Relaxed crystal structures

CaY2S4 (P2/m), relaxed in r2SCAN+rVV10:
{"group": "P2/m", "cell": {"a": 6.762, "b": 3.973, "c": 6.856, "beta": 108.1}, "sites": [["Ca", "1a", 0, 0, 0], ["Y", "1f", 0, 0.5, 0.5], ["Y", "1g", 0.5, 0, 0.5], ["S", "2m", 0.7627, 0, 0.2716], ["S", "2n", 0.2565, 0.5, 0.26]]}

CaY2S4 (I-4m2), relaxed in r2SCAN+rVV10:
{"group": "I-4m2", "cell": {"a": 5.534, "c": 11.142}, "sites": [["Y", "2b", 0, 0, 0.5], ["Ca", "2c", 0, 0.5, 0.25], ["Y", "2d", 0, 0.5, 0.75], ["S", "4e", 0, 0, 0.2579], ["S", "4f", 0, 0.5, 0.9919]]}

Y2MgS4 (I-4m2), relaxed in r2SCAN+rVV10:
{"group": "I-4m2", "cell": {"a": 3.832, "c": 21.217}, "sites": [["Mg", "2a", 0, 0, 0], ["Y", "4e", 0, 0, 0.3347], ["S", "4e", 0, 0, 0.2006], ["S", "4f", 0, 0.5, 0.0704]]}

Y2CdS4 (I-4m2), relaxed in r2SCAN+rVV10:
{"group": "I-4m2", "cell": {"a": 3.857, "c": 21.494}, "sites": [["Cd", "2a", 0, 0, 0], ["Y", "4e", 0, 0, 0.3329], ["S", "4e", 0, 0, 0.2009], ["S", "4f", 0, 0.5, 0.0747]]}

Y2CdS4 (I-4m2), relaxed in r2SCAN:
{"group": "I-4m2", "cell": {"a": 3.873, "c": 21.553}, "sites": [["Cd", "2a", 0, 0, 0], ["Y", "4e", 0, 0, 0.3327], ["S", "4e", 0, 0, 0.2008], ["S", "4f", 0, 0.5, 0.0747]]}

BaY2S4 (P-4m2), relaxed in r2SCAN+rVV10:
{"group": "P-4m2", "cell": {"a": 3.812, "c": 11.389}, "sites": [["Ba", "1a", 0, 0, 0], ["Y", "2g", 0, 0.5, 0.3416], ["S", "2g", 0, 0.5, 0.5917], ["S", "2f", 0.5, 0.5, 0.1601]]}

CaY2S4 (I-4m2), relaxed in r2SCAN+rVV10:
{"group": "I-4m2", "cell": {"a": 3.868, "c": 22.495}, "sites": [["Ca", "2a", 0, 0, 0], ["Y", "4e", 0, 0, 0.3293], ["S", "4e", 0, 0, 0.2038], ["S", "4f", 0, 0.5, 0.0812]]}

Y2HgS4 (I-4m2), relaxed in r2SCAN+rVV10:
{"group": "I-4m2", "cell": {"a": 3.867, "c": 21.485}, "sites": [["Hg", "2a", 0, 0, 0], ["Y", "4e", 0, 0, 0.3325], ["S", "4e", 0, 0, 0.2005], ["S", "4f", 0, 0.5, 0.0757]]}

Ca2ZrS4 (Cmmm), relaxed in r2SCAN+rVV10:
{"group": "Cmmm", "cell": {"a": 8.06, "b": 11.153, "c": 3.841}, "sites": [["Zr", "2a", 0, 0, 0], ["Ca", "4f", 0.25, 0.25, 0.5], ["S", "4i", 0, 0.2312, 0], ["S", "4h", 0.218, 0, 0.5]]}

CaY2S4 (Cmmm), relaxed in r2SCAN+rVV10:
{"group": "Cmmm", "cell": {"a": 7.937, "b": 10.697, "c": 3.987}, "sites": [["Ca", "2a", 0, 0, 0], ["Y", "4f", 0.25, 0.25, 0.5], ["S", "4i", 0, 0.2586, 0], ["S", "4h", 0.2408, 0, 0.5]]}

Y2MgS4 (Cmmm), relaxed in r2SCAN+rVV10:
{"group": "Cmmm", "cell": {"a": 7.91, "b": 10.57, "c": 3.875}, "sites": [["Mg", "2a", 0, 0, 0], ["Y", "4f", 0.25, 0.25, 0.5], ["S", "4i", 0, 0.2534, 0], ["S", "4h", 0.2213, 0, 0.5]]}

Ca2ZrS4 (Pbam), relaxed in r2SCAN+rVV10:
{"group": "Pbam", "cell": {"a": 6.981, "b": 11.673, "c": 3.877}, "sites": [["Zr", "2a", 0, 0, 0], ["Ca", "4h", 0.0947, 0.317, 0.5], ["S", "4h", 0.2384, 0.0462, 0.5], ["S", "4g", 0.3784, 0.2956, 0]]}

Ca2ZrS4 (Pnma), relaxed in r2SCAN+rVV10:
{"group": "Pnma", "cell": {"a": 12.717, "b": 3.801, "c": 12.945}, "sites": [["Ca", "4c", 0.141, 0.25, 0.0782], ["Zr", "4c", 0.3596, 0.25, 0.2926], ["Ca", "4c", 0.3956, 0.25, 0.9112], ["S", "4c", 0.0265, 0.25, 0.8762], ["S", "4c", 0.2542, 0.25, 0.4628], ["S", "4c", 0.266, 0.25, 0.7324], ["S", "4c", 0.4526, 0.25, 0.1252]]}
